Relaxed structures from a DFT study of PH3 adsorbed on bare monoclinic ZrO2(-111)

They can include metastable forms and reference structures, such as a clean host or a free molecule. Learned potentials proposed many of the starting structures, and made any amorphous part.

A slab (H3O72PZr36), relaxed in r2SCAN+rVV10 with the first 36 atoms held:
112
Lattice="11.9703 0 0 -4.9808 11.1149 0 0 0 26" pbc="T T F"
O 8.003 3.232 5
O 2.352 6.937 5
O -3.298 10.642 5
O 10.682 0.442 5.446
O 5.032 4.147 5.446
O -0.619 7.852 5.446
O 4.436 0.532 5.537
O -1.214 4.237 5.537
O 5.106 7.942 5.537
O 8.232 0.659 5.926
Zr 9.528 2.347 5.899
O 2.582 4.364 5.926
Zr 3.877 6.052 5.899
O -3.069 8.069 5.926
Zr -1.773 9.757 5.899
O 1.8 2.027 6.142
O 8.12 5.732 6.142
O 2.47 9.437 6.142
Zr 3.832 2.599 6.155
Zr -1.819 6.304 6.155
Zr 4.501 10.009 6.155
Zr 6.307 0.128 6.431
Zr 0.589 0.353 6.428
Zr 0.657 3.833 6.431
Zr 6.909 4.058 6.428
Zr 6.976 7.538 6.431
Zr 1.258 7.763 6.428
O 5.876 2.143 6.948
O 0.226 5.848 6.948
O 6.546 9.553 6.948
O -0.562 2.257 7.149
O 5.758 5.962 7.149
O 0.108 9.667 7.149
O 8.593 3.098 7.498
O 2.943 6.803 7.498
O -2.708 10.508 7.498
O 3.772 2.959 8.14
O -1.875 6.658 8.139
O 4.447 10.369 8.137
O 6.691 0.215 8.511
O 1.048 3.919 8.513
O 7.363 7.625 8.509
O 0.243 0.305 8.739
O 6.562 4.01 8.736
O 0.909 7.71 8.739
Zr -0.104 5.769 9.049
Zr 6.211 9.478 9.048
Zr 5.532 2.075 9.059
O 4.248 0.469 9.202
O -1.399 4.178 9.2
O 4.919 7.885 9.197
Zr -0.274 2.294 9.289
Zr 6.041 5.995 9.288
Zr 0.392 9.701 9.286
Zr 8.618 3.61 9.515
Zr 2.966 7.315 9.515
Zr -2.683 11.018 9.518
O 9.743 1.722 9.607
O 4.09 5.431 9.61
O -1.563 9.129 9.602
Zr 8.448 0.127 9.751
Zr 2.815 3.824 9.778
Zr -2.851 7.535 9.755
O 1.777 1.893 10.083
O 8.096 5.598 10.073
O 2.447 9.306 10.063
O 7.301 1.98 10.29
O 1.649 5.678 10.303
O -4.007 9.385 10.296
O 4.562 2.936 10.676
O -1.087 6.643 10.672
O 5.232 10.349 10.67
O -0.252 2.812 11.311
O 6.066 6.52 11.308
O 0.412 10.203 11.308
O 8.907 3.646 11.656
O 3.245 7.363 11.651
O -2.403 11.043 11.652
O 8.111 0.053 11.854
O 2.479 3.761 11.894
O -3.189 7.462 11.859
Zr 1.429 1.84 12.378
Zr 7.68 2.068 12.364
Zr 7.747 5.548 12.371
Zr 2.026 5.785 12.379
Zr 2.099 9.257 12.373
Zr -3.621 9.475 12.374
O 6.543 3.873 12.635
Zr 5.175 10.715 12.65
O 0.216 0.171 12.656
Zr 4.504 3.288 12.722
Zr -1.147 7.005 12.652
O 0.884 7.583 12.665
O 5.757 1.529 12.875
Zr -1.189 3.556 12.907
O 0.103 5.247 12.9
Zr 5.122 7.268 12.9
O 6.428 8.953 12.902
Zr -0.524 10.954 12.904
O 9.546 1.665 13.274
O 3.878 5.432 13.301
O -1.753 9.072 13.279
O 3.295 1.712 13.365
O -2.352 5.459 13.367
O 3.975 9.168 13.363
O 0.332 2.664 13.81
O 6.642 6.362 13.81
O 1.005 10.076 13.808
P 4.994 3.717 15.528
H 5.828 4.826 15.771
H 3.902 4.099 16.335
H 5.579 2.81 16.442

A slab (H3O72PZr36), relaxed in r2SCAN+rVV10 with the first 36 atoms held:
112
Lattice="11.9703 0 0 -4.9808 11.1149 0 0 0 26" pbc="T T F"
O 8.003 3.232 5
O 2.352 6.937 5
O -3.298 10.642 5
O 10.682 0.442 5.446
O 5.032 4.147 5.446
O -0.619 7.852 5.446
O 4.436 0.532 5.537
O -1.214 4.237 5.537
O 5.106 7.942 5.537
O 8.232 0.659 5.926
Zr 9.528 2.347 5.899
O 2.582 4.364 5.926
Zr 3.877 6.052 5.899
O -3.069 8.069 5.926
Zr -1.773 9.757 5.899
O 1.8 2.027 6.142
O 8.12 5.732 6.142
O 2.47 9.437 6.142
Zr 3.832 2.599 6.155
Zr -1.819 6.304 6.155
Zr 4.501 10.009 6.155
Zr 6.307 0.128 6.431
Zr 0.589 0.353 6.428
Zr 0.657 3.833 6.431
Zr 6.909 4.058 6.428
Zr 6.976 7.538 6.431
Zr 1.258 7.763 6.428
O 5.876 2.143 6.948
O 0.226 5.848 6.948
O 6.546 9.553 6.948
O -0.562 2.257 7.149
O 5.758 5.962 7.149
O 0.108 9.667 7.149
O 8.593 3.098 7.498
O 2.943 6.803 7.498
O -2.708 10.508 7.498
O 3.771 2.939 8.142
O -1.879 6.656 8.14
O 4.438 10.353 8.135
O 6.687 0.215 8.509
O 1.042 3.913 8.513
O 7.36 7.617 8.511
O 0.242 0.303 8.732
O 6.564 4.006 8.736
O 0.912 7.709 8.736
Zr -0.111 5.773 9.047
Zr 5.538 2.063 9.051
Zr 6.218 9.476 9.053
O 4.251 0.469 9.233
O -1.393 4.176 9.225
O 4.93 7.879 9.247
Zr -0.278 2.284 9.291
Zr 6.043 5.986 9.29
Zr 0.395 9.696 9.288
Zr 8.617 3.609 9.516
Zr 2.967 7.306 9.515
Zr -2.691 11.001 9.526
O 9.729 1.732 9.581
O 4.077 5.418 9.575
O -1.557 9.128 9.599
Zr 8.447 0.131 9.75
Zr 2.797 3.823 9.762
Zr -2.858 7.543 9.767
O 1.777 1.877 10.085
O 8.104 5.6 10.08
O 2.454 9.296 10.069
O 7.295 1.98 10.3
O 1.645 5.677 10.299
O -4.001 9.386 10.291
O 5.239 10.412 10.636
O 4.577 2.96 10.674
O -1.083 6.656 10.663
O -0.276 2.734 11.329
O 6.028 6.373 11.327
O 0.426 10.187 11.312
O 8.89 3.645 11.661
O 3.25 7.335 11.658
O -2.427 11.026 11.688
O 8.117 0.042 11.857
O 2.455 3.736 11.861
O -3.192 7.454 11.874
Zr 1.423 1.815 12.396
Zr 7.685 2.064 12.383
Zr 7.75 5.532 12.389
Zr 2.032 5.752 12.379
Zr 2.104 9.24 12.385
Zr -3.62 9.457 12.444
Zr -1.128 6.989 12.641
O 6.347 8.899 12.623
Zr 5.17 10.684 12.623
Zr 4.509 3.287 12.658
O 0.907 7.556 12.692
O 0.216 0.127 12.771
O 6.553 3.861 12.755
O 5.754 1.523 12.855
Zr -1.195 3.53 12.918
O 0.104 5.216 12.858
Zr 5.115 7.243 12.882
Zr -0.508 10.946 12.899
O -1.651 9.036 13.233
O 9.543 1.668 13.281
O 3.892 5.346 13.284
O 3.31 1.739 13.367
O -2.343 5.451 13.383
O 3.977 9.156 13.387
O 0.337 2.663 13.821
O 6.676 6.438 13.819
O 1.022 10.081 13.811
P -3.833 8.753 15.235
H -3.273 7.49 15.507
H 6.948 8.61 15.982
H -3.096 9.498 16.185

A slab (H3O72PZr36), relaxed in r2SCAN+rVV10 with the first 36 atoms held:
112
Lattice="11.9703 0 0 -4.9808 11.1149 0 0 0 26" pbc="T T F"
O 8.003 3.232 5
O 2.352 6.937 5
O -3.298 10.642 5
O 10.682 0.442 5.446
O 5.032 4.147 5.446
O -0.619 7.852 5.446
O 4.436 0.532 5.537
O -1.214 4.237 5.537
O 5.106 7.942 5.537
O 8.232 0.659 5.926
Zr 9.528 2.347 5.899
O 2.582 4.364 5.926
Zr 3.877 6.052 5.899
O -3.069 8.069 5.926
Zr -1.773 9.757 5.899
O 1.8 2.027 6.142
O 8.12 5.732 6.142
O 2.47 9.437 6.142
Zr 3.832 2.599 6.155
Zr -1.819 6.304 6.155
Zr 4.501 10.009 6.155
Zr 6.307 0.128 6.431
Zr 0.589 0.353 6.428
Zr 0.657 3.833 6.431
Zr 6.909 4.058 6.428
Zr 6.976 7.538 6.431
Zr 1.258 7.763 6.428
O 5.876 2.143 6.948
O 0.226 5.848 6.948
O 6.546 9.553 6.948
O -0.562 2.257 7.149
O 5.758 5.962 7.149
O 0.108 9.667 7.149
O 8.593 3.098 7.498
O 2.943 6.803 7.498
O -2.708 10.508 7.498
O 3.775 2.957 8.141
O -1.875 6.659 8.139
O 4.446 10.367 8.137
O 6.691 0.216 8.511
O 1.045 3.92 8.512
O 7.363 7.625 8.51
O 0.242 0.303 8.739
O 6.56 4.008 8.738
O 0.91 7.711 8.738
Zr -0.107 5.771 9.049
Zr 6.211 9.477 9.049
Zr 5.537 2.071 9.055
O 4.249 0.472 9.205
O -1.399 4.178 9.202
O 4.919 7.884 9.198
Zr -0.276 2.292 9.289
Zr 6.041 5.995 9.288
Zr 0.392 9.701 9.287
Zr 8.618 3.608 9.517
Zr 2.967 7.315 9.516
Zr -2.684 11.018 9.518
O 9.741 1.721 9.604
O 4.09 5.428 9.608
O -1.562 9.13 9.601
Zr 8.449 0.126 9.754
Zr 2.805 3.828 9.769
Zr -2.851 7.536 9.756
O 1.779 1.892 10.075
O 8.098 5.597 10.07
O 2.447 9.304 10.066
O 7.3 1.979 10.293
O 1.647 5.681 10.299
O -4.006 9.386 10.297
O 4.562 2.94 10.681
O -1.086 6.647 10.67
O 5.233 10.35 10.67
O -0.255 2.803 11.31
O 6.07 6.52 11.306
O 0.413 10.205 11.309
O 8.907 3.643 11.656
O 3.248 7.356 11.653
O -2.403 11.045 11.653
O 8.112 0.052 11.856
O 2.469 3.757 11.875
O -3.187 7.461 11.859
Zr 1.43 1.839 12.376
Zr 7.683 2.066 12.37
Zr 7.753 5.547 12.369
Zr 2.031 5.778 12.376
Zr 2.1 9.254 12.377
Zr -3.619 9.474 12.377
O 6.54 3.873 12.628
O 0.218 0.167 12.66
Zr 4.51 3.295 12.684
Zr -1.143 7.004 12.653
O 0.888 7.579 12.666
Zr 5.177 10.711 12.652
O 5.759 1.534 12.878
Zr -1.187 3.553 12.91
O 0.106 5.243 12.889
Zr 5.127 7.261 12.902
O 6.43 8.946 12.896
Zr -0.521 10.958 12.906
O 9.551 1.663 13.273
O 3.895 5.395 13.272
O -1.749 9.072 13.274
O 3.303 1.729 13.355
O -2.346 5.457 13.362
O 3.977 9.163 13.36
O 0.338 2.665 13.807
O 6.644 6.353 13.806
O 1.006 10.079 13.807
H 5.688 4.46 15.111
H 3.95 3.314 15.367
H 5.805 2.447 15.639
P 5.132 3.608 16.104
